Relaxed crystal structures

ScAl3O6 (R3), relaxed in HSE06:
{"group": "R3", "cell": {"a": 4.905, "c": 13.218}, "sites": [["Sc", "3a", 0, 0, 0.355], ["Al", "3a", 0, 0, 0.1436], ["Al", "3a", 0, 0, 0.6378], ["Al", "3a", 0, 0, 0.8425], ["O", "9b", 0.3105, -0.0085, 0.2377], ["O", "9b", 0.6906, -0.0373, 0.7427]]}

Sc3BO6 (Pnma), relaxed in HSE06:
{"group": "Pbnm", "cell": {"a": 4.563, "b": 10.604, "c": 8.933}, "sites": [["Sc", "8d", 0.9815, 0.6303, 0.435], ["Sc", "4c", 0.9814, 0.9143, 0.25], ["B", "4c", 0.4073, 0.7198, 0.25], ["O", "4c", 0.7243, 0.7214, 0.25], ["O", "4c", 0.2787, 0.5895, 0.25], ["O", "8d", 0.2705, 0.7843, 0.1169], ["O", "8d", 0.7288, 0.966, 0.0821]]}

Y3BO6 (Pnma), relaxed in HSE06:
{"group": "Pbnm", "cell": {"a": 4.746, "b": 11.455, "c": 9.585}, "sites": [["Y", "8d", 0.9718, 0.6333, 0.4353], ["Y", "4c", 0.9947, 0.9186, 0.25], ["B", "4c", 0.4044, 0.7204, 0.25], ["O", "4c", 0.7103, 0.7213, 0.25], ["O", "4c", 0.2819, 0.5983, 0.25], ["O", "8d", 0.2777, 0.781, 0.1242], ["O", "8d", 0.728, 0.965, 0.0815]]}

Y3BO6 (Pnma), relaxed in r2SCAN:
{"group": "Pbnm", "cell": {"a": 4.744, "b": 11.48, "c": 9.612}, "sites": [["Y", "8d", 0.9705, 0.6334, 0.4353], ["Y", "4c", 0.997, 0.9185, 0.25], ["B", "4c", 0.4057, 0.7202, 0.25], ["O", "4c", 0.7119, 0.7216, 0.25], ["O", "4c", 0.2825, 0.5981, 0.25], ["O", "8d", 0.2789, 0.7808, 0.1241], ["O", "8d", 0.7294, 0.9647, 0.0813]]}

Y3AlO6 (Pnma), relaxed in HSE06:
{"group": "Pbnm", "cell": {"a": 5.111, "b": 11.514, "c": 9.668}, "sites": [["Y", "8d", 0.9884, 0.6301, 0.4353], ["Y", "4c", 0.9788, 0.9169, 0.25], ["Al", "4c", 0.4235, 0.7241, 0.25], ["O", "4c", 0.7642, 0.7243, 0.25], ["O", "4c", 0.2785, 0.5838, 0.25], ["O", "8d", 0.2603, 0.7898, 0.1081], ["O", "8d", 0.7191, 0.9668, 0.0853]]}

La3AlO6 (Pnma), relaxed in HSE06:
{"group": "Pbnm", "cell": {"a": 5.295, "b": 12.394, "c": 10.327}, "sites": [["La", "8d", 0.9834, 0.633, 0.4366], ["La", "4c", 0.9802, 0.9205, 0.25], ["Al", "4c", 0.4199, 0.7247, 0.25], ["O", "4c", 0.7503, 0.7272, 0.25], ["O", "4c", 0.2885, 0.5923, 0.25], ["O", "8d", 0.2685, 0.7869, 0.1154], ["O", "8d", 0.715, 0.9679, 0.085]]}
